Relaxed structures from a DFT study of In on Ga's site in free-standing monolayer GaS

They can include metastable forms and reference structures, such as a clean host or a free molecule. Learned potentials proposed many of the starting structures, and made any amorphous part.

A slab (Ga71InS72, charge +2), relaxed in r2SCAN+rVV10:
144
Lattice="21.4627 0 0 -10.7314 18.5873 0 0 0 21" pbc="T T F"
S 10.732 2.067 8.145
S 8.947 5.165 8.145
S 12.517 5.165 8.144
S -3.578 8.267 8.14
S 3.579 8.266 8.141
S 7.157 8.26 8.145
S 10.732 8.257 8.144
S 14.308 8.26 8.145
S -5.361 11.355 8.141
S -1.788 11.359 8.148
S 1.789 11.359 8.148
S 5.362 11.355 8.141
S 0 14.457 8.148
S -1.783 17.553 8.141
S 1.783 17.553 8.141
S 3.599 2.077 8.158
S 7.164 2.07 8.153
S 14.299 2.07 8.152
S 17.864 2.078 8.155
S 0.001 2.179 8.204
S -1.796 5.171 8.169
S 1.798 5.17 8.17
S 5.375 5.168 8.153
S 16.088 5.169 8.152
S 0.001 8.258 8.153
S 8.943 11.348 8.153
S 12.521 11.348 8.153
S -7.151 14.445 8.172
S 7.152 14.445 8.17
S 10.733 14.431 8.158
S -3.58 14.458 8.155
S 3.58 14.458 8.153
S -8.844 17.497 8.207
S 8.845 17.497 8.203
S -5.354 17.558 8.172
S 5.354 17.557 8.169
Ga 0 0 8.399
Ga 7.194 0.01 9.23
Ga 10.732 0.004 9.221
Ga 14.27 0.01 9.228
Ga 5.414 3.125 9.239
Ga 8.958 3.109 9.227
Ga 12.505 3.11 9.226
Ga 16.049 3.125 9.237
Ga 0.001 6.215 9.241
Ga 3.606 6.224 9.229
Ga 7.172 6.203 9.227
Ga 10.732 6.196 9.225
Ga 14.291 6.203 9.226
Ga 17.858 6.224 9.228
Ga -1.791 9.299 9.225
Ga 1.793 9.298 9.225
Ga 5.37 9.291 9.221
Ga 8.946 9.274 9.227
Ga 12.518 9.274 9.227
Ga 16.094 9.291 9.221
Ga 10.732 12.336 9.239
Ga -3.574 12.386 9.226
Ga 0.001 12.391 9.224
Ga 3.575 12.386 9.225
Ga 7.144 12.352 9.229
Ga 14.32 12.353 9.23
Ga -5.348 15.479 9.243
Ga -1.782 15.49 9.226
Ga 1.783 15.49 9.225
Ga 5.349 15.479 9.241
Ga 3.678 0.061 9.272
Ga 17.784 0.061 9.267
Ga 1.893 3.154 9.27
Ga 19.571 3.155 9.267
Ga 8.946 15.371 9.269
Ga 12.518 15.37 9.272
Ga 3.703 0.046 11.702
Ga 7.21 0.009 11.668
Ga 10.732 0.005 11.661
Ga 14.254 0.009 11.667
Ga 17.759 0.047 11.697
Ga 5.414 3.125 11.684
Ga 8.959 3.111 11.667
Ga 12.504 3.111 11.666
Ga 16.049 3.125 11.682
Ga 1.892 3.183 11.7
Ga 19.571 3.184 11.698
Ga 0 6.228 11.676
Ga 3.614 6.239 11.667
Ga 7.174 6.203 11.667
Ga 10.732 6.196 11.665
Ga 14.29 6.203 11.666
Ga 17.85 6.239 11.666
Ga -1.792 9.303 11.665
Ga 1.793 9.303 11.665
Ga 5.37 9.291 11.661
Ga 8.946 9.273 11.667
Ga 12.518 9.273 11.667
Ga 16.094 9.291 11.661
Ga 7.136 12.339 11.668
Ga 10.732 12.336 11.684
Ga 14.329 12.339 11.668
Ga -3.57 12.383 11.665
Ga 0.001 12.391 11.662
Ga 3.572 12.383 11.665
Ga 8.921 15.356 11.699
Ga 12.544 15.357 11.702
Ga -5.337 15.473 11.678
Ga -1.778 15.488 11.666
Ga 1.779 15.488 11.665
Ga 5.337 15.473 11.676
In 0.002 0 12.691
S 10.732 2.065 12.743
S 14.29 2.069 12.75
S 8.949 5.166 12.748
S 12.515 5.166 12.747
S 16.085 5.178 12.75
S -3.583 8.278 12.749
S 0.001 8.276 12.746
S 3.584 8.279 12.75
S 7.155 8.261 12.744
S 10.732 8.255 12.748
S 14.309 8.261 12.744
S 5.354 11.344 12.75
S -1.785 11.36 12.742
S 1.787 11.36 12.742
S -3.563 14.449 12.747
S 3.565 14.449 12.747
S 0.001 14.453 12.742
S 1.771 17.551 12.75
S 3.606 2.082 12.792
S 7.174 2.069 12.751
S 17.857 2.081 12.789
S -1.816 5.22 12.755
S 1.817 5.22 12.755
S 5.379 5.178 12.751
S -5.352 11.344 12.75
S 8.937 11.34 12.751
S 12.527 11.34 12.751
S -7.118 14.403 12.757
S 7.119 14.404 12.755
S 10.731 14.423 12.792
S 5.303 17.55 12.755
S -5.301 17.55 12.757
S -1.769 17.551 12.75
S 0 2.364 12.855
S -8.683 17.405 12.86
S 8.686 17.406 12.852

A slab (Ga71InS72, charge +2), relaxed in r2SCAN+rVV10:
144
Lattice="21.4627 0 0 -10.7314 18.5873 0 0 0 21" pbc="T T F"
S -0.004 2.095 8.117
S 12.522 5.163 8.149
S 7.155 8.263 8.146
S 1.788 11.36 8.148
S -3.576 14.458 8.15
S -8.914 17.538 8.107
S 8.917 17.545 8.126
S 3.564 2.054 8.225
S 7.156 2.065 8.213
S 10.741 2.069 8.178
S 14.316 2.071 8.158
S 17.893 2.062 8.186
S -1.79 5.154 8.2
S 1.789 5.162 8.204
S 5.369 5.169 8.196
S 8.949 5.171 8.165
S 16.095 5.153 8.166
S -3.575 8.26 8.199
S 0.006 8.265 8.185
S 3.58 8.269 8.154
S 10.73 8.256 8.155
S 14.306 8.255 8.181
S -5.36 11.364 8.178
S -1.784 11.365 8.165
S 5.36 11.352 8.163
S 8.944 11.353 8.193
S 12.521 11.359 8.195
S -7.152 14.462 8.174
S -0.002 14.453 8.154
S 3.574 14.453 8.188
S 7.158 14.458 8.224
S 10.738 14.472 8.223
S -5.37 17.549 8.18
S -1.785 17.547 8.172
S 1.791 17.555 8.179
S 5.37 17.564 8.203
Ga 0.008 0 9.1
Ga 10.731 0 9.233
Ga 14.303 0.02 9.24
Ga 5.359 3.103 9.242
Ga 8.962 3.115 9.234
Ga 12.537 3.109 9.237
Ga -0.005 6.202 9.247
Ga 3.578 6.221 9.239
Ga 7.171 6.214 9.236
Ga 10.746 6.195 9.236
Ga 14.305 6.179 9.238
Ga 17.872 6.182 9.24
Ga -1.78 9.309 9.236
Ga 1.803 9.308 9.238
Ga 5.372 9.286 9.236
Ga 8.942 9.271 9.238
Ga 12.509 9.279 9.237
Ga 16.089 9.298 9.234
Ga -7.145 12.401 9.239
Ga -3.566 12.404 9.236
Ga 0.01 12.393 9.236
Ga 3.569 12.375 9.237
Ga 7.141 12.37 9.239
Ga 10.731 12.392 9.246
Ga -5.353 15.478 9.246
Ga -1.788 15.474 9.235
Ga 1.773 15.484 9.236
Ga 5.352 15.496 9.246
Ga -3.574 18.565 9.236
Ga 17.903 0.005 9.266
Ga 1.758 3.09 9.261
Ga 16.099 3.092 9.251
Ga 19.682 3.08 9.264
Ga -8.919 15.514 9.261
Ga 8.947 15.52 9.264
Ga -7.167 18.555 9.26
In 0.01 0 11.683
Ga 10.731 0 11.674
Ga 14.291 0.019 11.68
Ga -1.781 3.105 11.711
Ga 1.758 3.115 11.71
Ga 5.358 3.103 11.689
Ga 8.963 3.116 11.677
Ga 12.536 3.109 11.677
Ga 16.099 3.092 11.688
Ga -0.005 6.212 11.688
Ga 3.583 6.231 11.679
Ga 7.172 6.214 11.677
Ga 10.745 6.195 11.675
Ga 14.303 6.179 11.679
Ga 17.866 6.193 11.681
Ga -1.78 9.312 11.679
Ga 1.803 9.311 11.678
Ga 5.372 9.286 11.674
Ga 8.942 9.269 11.677
Ga 12.509 9.278 11.679
Ga 16.089 9.299 11.677
Ga -7.139 12.391 11.678
Ga -3.563 12.402 11.677
Ga 0.01 12.393 11.675
Ga 3.567 12.373 11.678
Ga 7.135 12.36 11.68
Ga 10.731 12.392 11.69
Ga -8.898 15.502 11.71
Ga -5.345 15.474 11.684
Ga -1.786 15.472 11.676
Ga 1.771 15.483 11.678
Ga 5.343 15.492 11.69
Ga 8.925 15.507 11.714
Ga -7.145 18.543 11.709
Ga -3.562 18.564 11.677
Ga 7.15 18.579 11.714
S 3.572 2.058 12.723
S 7.163 2.064 12.703
S 10.739 2.068 12.732
S -1.803 5.189 12.741
S 1.803 5.196 12.735
S 5.372 5.175 12.723
S 8.95 5.171 12.747
S -3.578 8.269 12.717
S 0.006 8.278 12.737
S 14.307 8.255 12.732
S 8.94 11.347 12.728
S -5.355 11.357 12.736
S -1.782 11.367 12.749
S 12.526 11.353 12.726
S 3.562 14.446 12.733
S 7.134 14.428 12.718
S 10.739 14.463 12.73
S -1.776 17.546 12.739
S 1.781 17.553 12.735
S 5.332 17.558 12.74
S 14.307 2.071 12.765
S 17.885 2.067 12.77
S 12.519 5.163 12.765
S 16.091 5.16 12.758
S 3.583 8.277 12.761
S 7.154 8.263 12.766
S 10.73 8.254 12.759
S 5.354 11.345 12.752
S 1.786 11.361 12.767
S -7.128 14.433 12.762
S -3.565 14.452 12.768
S -0.002 14.451 12.758
S -5.332 17.543 12.754
S -0.004 2.195 12.885
S -8.827 17.488 12.893
S 8.832 17.496 12.881

A slab (Ga71InS72), relaxed in r2SCAN+rVV10:
144
Lattice="21.4627 0 0 -10.7314 18.5873 0 0 0 21" pbc="T T F"
S 0 2.1 8.124
S -8.912 17.537 8.125
S 8.914 17.538 8.124
S 3.571 2.061 8.202
S 7.152 2.066 8.171
S 10.731 2.066 8.17
S 14.31 2.067 8.169
S 17.893 2.062 8.2
S -1.789 5.163 8.185
S 1.79 5.163 8.186
S 5.366 5.16 8.17
S 8.943 5.163 8.17
S 12.52 5.163 8.169
S 16.097 5.161 8.169
S -3.577 8.262 8.166
S 0 8.262 8.17
S 3.577 8.262 8.165
S 7.156 8.26 8.17
S 10.732 8.261 8.17
S 14.308 8.261 8.17
S -5.365 11.359 8.167
S -1.788 11.359 8.169
S 1.789 11.359 8.168
S 5.365 11.358 8.165
S 8.946 11.36 8.17
S 12.518 11.36 8.171
S -7.155 14.456 8.186
S -3.577 14.457 8.171
S 0 14.457 8.169
S 3.577 14.457 8.169
S 7.156 14.456 8.184
S 10.732 14.464 8.201
S -5.365 17.556 8.187
S -1.788 17.554 8.167
S 1.788 17.554 8.165
S 5.365 17.556 8.183
Ga 0.001 0.001 9.098
Ga 7.161 0.003 9.248
Ga 10.731 -0.001 9.241
Ga 14.302 0.003 9.244
Ga 8.942 3.098 9.245
Ga 12.52 3.099 9.244
Ga 3.584 6.201 9.246
Ga 7.155 6.195 9.244
Ga 10.732 6.196 9.244
Ga 14.308 6.195 9.243
Ga 17.88 6.201 9.245
Ga -5.365 9.294 9.241
Ga -1.789 9.294 9.243
Ga 1.79 9.294 9.242
Ga 5.366 9.294 9.24
Ga 8.944 9.294 9.244
Ga 12.519 9.294 9.244
Ga -3.577 12.391 9.244
Ga 0 12.392 9.242
Ga 3.578 12.391 9.242
Ga 7.154 12.384 9.245
Ga 14.31 12.384 9.247
Ga -1.788 15.49 9.244
Ga 1.788 15.49 9.242
Ga -1.777 3.098 9.264
Ga 1.778 3.098 9.263
Ga 5.37 3.1 9.254
Ga 16.093 3.101 9.251
Ga 0 6.201 9.252
Ga 10.732 12.387 9.254
Ga -8.937 15.5 9.264
Ga -5.361 15.487 9.254
Ga 5.361 15.487 9.251
Ga 8.938 15.499 9.262
Ga -7.16 18.577 9.265
Ga 7.16 18.578 9.261
In 0.001 0 11.678
Ga 7.173 0.003 11.682
Ga 10.732 0 11.678
Ga 14.29 0.003 11.679
Ga -1.776 3.123 11.71
Ga 1.777 3.122 11.709
Ga 5.369 3.1 11.69
Ga 8.943 3.099 11.683
Ga 12.52 3.1 11.681
Ga 16.093 3.1 11.687
Ga 0.001 6.21 11.688
Ga 3.589 6.211 11.681
Ga 7.156 6.195 11.682
Ga 10.731 6.196 11.682
Ga 14.307 6.195 11.681
Ga 17.874 6.211 11.68
Ga -5.365 9.294 11.678
Ga -1.789 9.297 11.681
Ga 1.791 9.296 11.68
Ga 5.366 9.294 11.678
Ga 8.945 9.293 11.682
Ga 12.519 9.293 11.682
Ga -3.575 12.389 11.682
Ga 0.001 12.392 11.679
Ga 3.576 12.389 11.68
Ga 7.148 12.374 11.68
Ga 10.732 12.388 11.689
Ga 14.316 12.374 11.682
Ga -8.915 15.487 11.71
Ga -5.354 15.482 11.69
Ga -1.785 15.489 11.682
Ga 1.786 15.489 11.68
Ga 5.354 15.483 11.687
Ga 8.916 15.487 11.708
Ga -7.138 18.565 11.711
Ga 7.138 18.565 11.707
S 3.577 2.065 12.754
S 7.159 2.066 12.761
S 10.732 2.065 12.753
S 14.304 2.066 12.758
S 17.886 2.065 12.751
S -1.803 5.196 12.758
S 1.803 5.196 12.758
S 5.369 5.167 12.761
S 8.944 5.164 12.757
S 12.519 5.164 12.756
S 16.094 5.167 12.759
S -3.58 8.27 12.757
S 0.001 8.273 12.759
S 3.581 8.27 12.758
S 7.155 8.261 12.753
S 10.732 8.259 12.756
S 14.309 8.261 12.753
S -5.359 11.351 12.758
S -1.786 11.36 12.755
S 1.788 11.36 12.754
S 5.36 11.352 12.757
S 8.941 11.355 12.76
S 12.522 11.354 12.761
S -7.133 14.428 12.76
S 7.134 14.428 12.757
S -3.567 14.451 12.76
S 0.001 14.455 12.755
S 3.568 14.451 12.758
S 10.731 14.457 12.753
S -5.33 17.551 12.761
S -1.778 17.553 12.759
S 1.78 17.553 12.757
S 5.331 17.551 12.758
S 0.001 2.199 12.876
S -8.827 17.488 12.876
S 8.827 17.489 12.873

A slab (Ga71InS72, charge +1, net moment 1 μB), relaxed in r2SCAN+rVV10:
144
Lattice="21.4627 0 0 -10.7314 18.5873 0 0 0 21" pbc="T T F"
S -0.002 2.096 8.123
S 12.52 5.163 8.147
S 3.579 8.264 8.15
S 7.157 8.26 8.147
S 1.787 11.359 8.143
S 5.364 11.355 8.149
S -8.914 17.537 8.119
S 8.917 17.54 8.115
S 3.567 2.056 8.212
S 7.153 2.064 8.177
S 10.732 2.068 8.156
S 14.312 2.07 8.157
S 17.895 2.061 8.188
S -1.79 5.157 8.189
S 1.789 5.16 8.195
S 5.368 5.161 8.178
S 8.946 5.164 8.153
S 16.096 5.158 8.16
S -3.577 8.261 8.168
S 0.001 8.263 8.167
S 10.732 8.258 8.151
S 14.307 8.259 8.161
S -5.363 11.363 8.159
S -1.788 11.363 8.152
S 8.947 11.358 8.17
S 12.52 11.361 8.171
S -7.154 14.46 8.181
S -3.579 14.458 8.153
S -0.004 14.455 8.151
S 3.576 14.454 8.171
S 7.159 14.456 8.196
S 10.736 14.467 8.207
S -5.368 17.553 8.181
S -1.79 17.552 8.155
S 1.786 17.556 8.164
S 5.369 17.56 8.188
Ga -10.729 18.584 9.098
Ga 10.724 0.003 9.225
Ga 14.3 0.011 9.231
Ga 5.369 3.097 9.244
Ga 8.949 3.104 9.23
Ga 12.521 3.103 9.228
Ga 16.096 3.097 9.241
Ga -0.005 6.204 9.244
Ga 3.584 6.21 9.233
Ga 7.167 6.202 9.229
Ga 10.736 6.194 9.227
Ga 14.304 6.189 9.228
Ga 17.875 6.195 9.234
Ga -5.37 9.298 9.224
Ga -1.787 9.304 9.227
Ga 1.795 9.301 9.227
Ga 5.371 9.29 9.224
Ga 8.945 9.283 9.228
Ga 12.515 9.288 9.228
Ga -7.149 12.391 9.236
Ga -3.573 12.398 9.229
Ga 0.003 12.391 9.226
Ga 3.574 12.379 9.225
Ga 7.149 12.375 9.232
Ga 10.733 12.387 9.243
Ga -5.356 15.484 9.247
Ga -1.791 15.486 9.229
Ga 1.778 15.487 9.225
Ga 5.358 15.489 9.239
Ga -3.572 18.58 9.236
Ga -1.779 3.09 9.265
Ga 1.77 3.091 9.263
Ga -8.929 15.505 9.265
Ga 8.944 15.509 9.257
Ga -7.161 18.565 9.263
Ga 7.169 18.584 9.254
In 0.007 0.001 11.681
Ga 10.725 0.004 11.663
Ga 14.289 0.012 11.669
Ga -1.775 3.116 11.711
Ga 1.769 3.116 11.712
Ga 5.37 3.097 11.685
Ga 8.951 3.105 11.669
Ga 12.521 3.105 11.667
Ga 16.096 3.098 11.677
Ga -0.005 6.212 11.683
Ga 3.59 6.22 11.671
Ga 7.168 6.202 11.668
Ga 10.736 6.194 11.665
Ga 14.303 6.189 11.667
Ga 17.87 6.205 11.672
Ga -1.787 9.307 11.667
Ga 1.796 9.304 11.665
Ga 5.371 9.29 11.661
Ga 8.945 9.282 11.667
Ga 12.514 9.287 11.667
Ga 16.093 9.297 11.664
Ga -7.143 12.381 11.673
Ga -3.57 12.396 11.668
Ga 0.003 12.391 11.663
Ga 3.572 12.377 11.664
Ga 7.143 12.365 11.67
Ga 10.733 12.39 11.683
Ga -8.906 15.492 11.712
Ga -5.349 15.479 11.684
Ga -1.788 15.485 11.668
Ga 1.776 15.485 11.666
Ga 5.351 15.484 11.68
Ga 8.923 15.495 11.705
Ga -7.138 18.553 11.711
Ga -3.559 18.58 11.673
Ga 7.145 18.571 11.7
S 3.577 2.062 12.739
S 7.164 2.065 12.735
S 10.734 2.067 12.737
S 14.304 2.07 12.747
S 17.885 2.066 12.749
S -1.805 5.196 12.747
S 1.804 5.198 12.736
S 5.373 5.17 12.731
S 8.949 5.166 12.743
S 12.519 5.164 12.747
S 16.092 5.165 12.745
S -3.58 8.272 12.727
S 0.002 8.278 12.736
S 3.583 8.275 12.743
S 7.156 8.262 12.744
S 10.732 8.256 12.743
S 14.308 8.259 12.73
S 5.358 11.347 12.743
S 8.942 11.35 12.735
S -5.356 11.353 12.738
S -1.785 11.364 12.74
S 1.786 11.36 12.747
S 12.524 11.352 12.736
S 3.564 14.447 12.729
S 7.134 14.427 12.731
S -0.002 14.453 12.741
S 10.734 14.458 12.742
S -1.777 17.55 12.743
S 1.778 17.554 12.728
S 5.33 17.554 12.736
S -7.129 14.427 12.758
S -3.564 14.45 12.756
S -5.327 17.547 12.756
S -0.001 2.198 12.885
S -8.825 17.486 12.884
S 8.828 17.491 12.868

A slab (Ga71InS72), relaxed in HSE06:
144
Lattice="21.5908 0 0 -10.7954 18.6982 0 0 0 21" pbc="T T F"
S 0 2.108 8.127
S -8.97 17.644 8.126
S 8.97 17.644 8.125
S 3.591 2.074 8.193
S 7.194 2.079 8.158
S 10.795 2.079 8.155
S 14.397 2.079 8.157
S 18 2.074 8.192
S -1.799 5.192 8.175
S 1.8 5.192 8.175
S 5.398 5.191 8.158
S 8.996 5.194 8.154
S 12.595 5.194 8.154
S 16.194 5.191 8.157
S -3.598 8.311 8.152
S 0 8.309 8.157
S 3.598 8.31 8.152
S 7.198 8.31 8.155
S 10.796 8.31 8.154
S 14.393 8.31 8.155
S -5.397 11.427 8.152
S -1.799 11.427 8.154
S 1.8 11.427 8.154
S 5.398 11.427 8.152
S 8.999 11.429 8.157
S 12.593 11.429 8.158
S -7.199 14.544 8.175
S -3.599 14.544 8.157
S 0 14.544 8.154
S 3.6 14.544 8.157
S 7.199 14.544 8.174
S 10.796 14.551 8.192
S -5.399 17.661 8.175
S -1.799 17.66 8.153
S 1.799 17.659 8.152
S 5.399 17.661 8.174
Ga 0 0 9.101
Ga 7.203 0.003 9.226
Ga 10.796 0 9.218
Ga 14.388 0.003 9.225
Ga -1.789 3.117 9.25
Ga 1.789 3.118 9.249
Ga 5.402 3.119 9.234
Ga 8.996 3.117 9.221
Ga 12.595 3.117 9.221
Ga 16.19 3.119 9.233
Ga 0 6.238 9.233
Ga 3.604 6.237 9.225
Ga 7.198 6.232 9.221
Ga 10.796 6.233 9.22
Ga 14.394 6.232 9.221
Ga 17.987 6.237 9.225
Ga -5.397 9.349 9.218
Ga -1.8 9.349 9.22
Ga 1.8 9.349 9.22
Ga 5.398 9.349 9.218
Ga 8.997 9.349 9.221
Ga 12.594 9.349 9.221
Ga -3.599 12.465 9.22
Ga 0 12.466 9.219
Ga 3.599 12.465 9.22
Ga 7.196 12.458 9.225
Ga 10.796 12.461 9.234
Ga 14.395 12.459 9.225
Ga -8.99 15.591 9.249
Ga -5.394 15.58 9.233
Ga -1.799 15.583 9.221
Ga 1.799 15.583 9.22
Ga 5.394 15.58 9.232
Ga 8.991 15.591 9.248
Ga -7.202 18.689 9.249
Ga 7.202 18.689 9.247
In 0.001 0 11.703
Ga 7.216 0.003 11.686
Ga 10.796 0 11.68
Ga 14.376 0.002 11.685
Ga -1.789 3.143 11.72
Ga 1.79 3.143 11.719
Ga 5.402 3.119 11.695
Ga 8.997 3.118 11.684
Ga 12.595 3.118 11.684
Ga 16.19 3.119 11.693
Ga 0 6.247 11.694
Ga 3.61 6.248 11.685
Ga 7.199 6.233 11.684
Ga 10.796 6.233 11.682
Ga 14.392 6.232 11.683
Ga 17.981 6.248 11.685
Ga -5.397 9.349 11.68
Ga 5.398 9.349 11.68
Ga 8.998 9.348 11.683
Ga 12.594 9.348 11.683
Ga -1.8 9.352 11.683
Ga 1.801 9.352 11.683
Ga 7.19 12.448 11.685
Ga 14.401 12.448 11.685
Ga -3.596 12.463 11.683
Ga 0 12.466 11.681
Ga 3.597 12.463 11.682
Ga 10.796 12.461 11.695
Ga -8.968 15.576 11.719
Ga -5.385 15.575 11.694
Ga -1.796 15.582 11.683
Ga 1.796 15.582 11.683
Ga 5.386 15.575 11.694
Ga 8.968 15.576 11.718
Ga -7.178 18.677 11.719
Ga 7.178 18.676 11.717
S 10.796 2.078 12.747
S 8.998 5.195 12.749
S 12.593 5.195 12.749
S 7.197 8.311 12.746
S 10.796 8.308 12.749
S 14.394 8.31 12.746
S -1.797 11.428 12.748
S 1.798 11.428 12.748
S 0 14.541 12.748
S 3.6 2.079 12.755
S 7.203 2.079 12.756
S 14.389 2.079 12.755
S 17.991 2.078 12.753
S -1.813 5.229 12.758
S 1.814 5.229 12.758
S 5.402 5.199 12.755
S 16.19 5.199 12.754
S -3.602 8.32 12.752
S 0 8.324 12.754
S 3.602 8.32 12.752
S -5.391 11.419 12.752
S 5.391 11.419 12.752
S 8.994 11.421 12.755
S 12.597 11.421 12.755
S -7.174 14.513 12.759
S -3.587 14.537 12.754
S 3.587 14.537 12.753
S 7.175 14.514 12.757
S 10.795 14.542 12.754
S -5.36 17.655 12.759
S -1.789 17.658 12.752
S 1.79 17.658 12.752
S 5.361 17.655 12.758
S 0.001 2.213 12.875
S -8.878 17.591 12.874
S 8.879 17.592 12.872

A slab (Ga71InS72, charge -1, net moment 1 μB), relaxed in r2SCAN+rVV10:
144
Lattice="21.4627 0 0 -10.7314 18.5873 0 0 0 21" pbc="T T F"
S 0.002 2.16 8.033
S -8.911 17.543 8.132
S 8.915 17.543 8.123
S 3.575 2.057 8.209
S 7.152 2.068 8.174
S 10.73 2.066 8.169
S 14.309 2.069 8.163
S 17.89 2.058 8.198
S -1.794 5.173 8.176
S 1.795 5.172 8.179
S 5.366 5.165 8.175
S 8.942 5.169 8.177
S 12.519 5.17 8.174
S 16.097 5.167 8.168
S -3.582 8.27 8.177
S 0 8.267 8.172
S 3.582 8.268 8.178
S 7.157 8.268 8.185
S 10.732 8.271 8.189
S 14.306 8.27 8.185
S -5.374 11.368 8.192
S -1.793 11.362 8.18
S 1.791 11.361 8.177
S 5.374 11.366 8.186
S 8.949 11.369 8.204
S 12.517 11.37 8.207
S -7.166 14.468 8.213
S -3.584 14.457 8.189
S -0.002 14.456 8.178
S 3.583 14.456 8.179
S 7.169 14.467 8.203
S 10.734 14.468 8.245
S -5.366 17.554 8.211
S -1.79 17.55 8.168
S 1.787 17.55 8.161
S 5.366 17.554 8.196
Ga 0 0.051 9.088
Ga 14.303 0.001 9.241
Ga -1.757 3.091 9.239
Ga 1.757 3.09 9.245
Ga 8.941 3.099 9.246
Ga 12.521 3.099 9.24
Ga 16.098 3.101 9.246
Ga -3.578 6.201 9.247
Ga 0 6.199 9.246
Ga 14.312 6.199 9.248
Ga 1.788 9.295 9.25
Ga 1.793 15.488 9.246
Ga 0 18.582 9.238
Ga 7.161 0.001 9.254
Ga 5.365 3.101 9.257
Ga 3.578 6.2 9.252
Ga 7.15 6.199 9.253
Ga 10.731 6.201 9.253
Ga -5.366 9.303 9.258
Ga -1.788 9.295 9.251
Ga 5.366 9.303 9.256
Ga 8.942 9.304 9.267
Ga 12.521 9.304 9.268
Ga -7.159 12.412 9.279
Ga -3.581 12.394 9.261
Ga 0 12.39 9.251
Ga 3.582 12.394 9.254
Ga 7.159 12.412 9.271
Ga 10.732 12.402 9.297
Ga -5.378 15.483 9.278
Ga -1.793 15.488 9.252
Ga 5.378 15.482 9.265
Ga 8.979 15.545 9.324
Ga 12.486 15.545 9.332
Ga -7.174 18.573 9.285
Ga 7.175 18.573 9.27
In 10.733 18.375 11.635
Ga -1.744 3.07 11.687
Ga 1.744 3.07 11.692
Ga 5.364 3.098 11.69
Ga 8.942 3.098 11.682
Ga 12.521 3.098 11.677
Ga 16.098 3.097 11.679
Ga 0 6.191 11.683
Ga 3.576 6.19 11.685
Ga 7.15 6.196 11.69
Ga 10.732 6.197 11.688
Ga 14.313 6.195 11.685
Ga 17.887 6.19 11.681
Ga -5.36 9.292 11.694
Ga -1.786 9.288 11.687
Ga 1.786 9.288 11.686
Ga 5.36 9.293 11.692
Ga 8.94 9.299 11.703
Ga 12.523 9.298 11.704
Ga -7.146 12.393 11.714
Ga -3.575 12.387 11.7
Ga 0 12.384 11.686
Ga 3.575 12.387 11.692
Ga 7.146 12.393 11.706
Ga 10.731 12.398 11.733
Ga -5.365 15.474 11.716
Ga -1.788 15.485 11.689
Ga 1.789 15.485 11.682
Ga 5.366 15.475 11.702
Ga 8.954 15.526 11.748
Ga -7.142 18.556 11.736
Ga -3.553 18.583 11.686
Ga 0.001 18.58 11.675
Ga 3.555 18.583 11.673
Ga 7.143 18.557 11.721
Ga -8.953 15.526 11.757
S 3.576 2.071 12.748
S 10.733 2.062 12.749
S 17.885 2.069 12.737
S -1.793 5.16 12.743
S 1.791 5.161 12.746
S -0.001 2.102 12.835
S 7.16 2.065 12.762
S 14.304 2.064 12.752
S 5.366 5.163 12.767
S 8.943 5.162 12.76
S 12.521 5.161 12.756
S 16.096 5.161 12.76
S -3.573 8.253 12.761
S 0 8.256 12.761
S 3.574 8.255 12.762
S 7.15 8.258 12.768
S 10.731 8.257 12.771
S 14.313 8.255 12.767
S -5.353 11.345 12.778
S 5.353 11.347 12.772
S -1.784 11.351 12.765
S 1.786 11.352 12.762
S 8.933 11.352 12.787
S 12.528 11.351 12.79
S -7.124 14.426 12.806
S -3.561 14.448 12.776
S 3.563 14.449 12.766
S 7.124 14.428 12.796
S 10.729 14.449 12.815
S 0.002 14.451 12.756
S -5.313 17.552 12.772
S -1.772 17.551 12.764
S 1.776 17.551 12.757
S 5.315 17.552 12.757
S -8.773 17.499 12.967
S 8.771 17.499 12.956
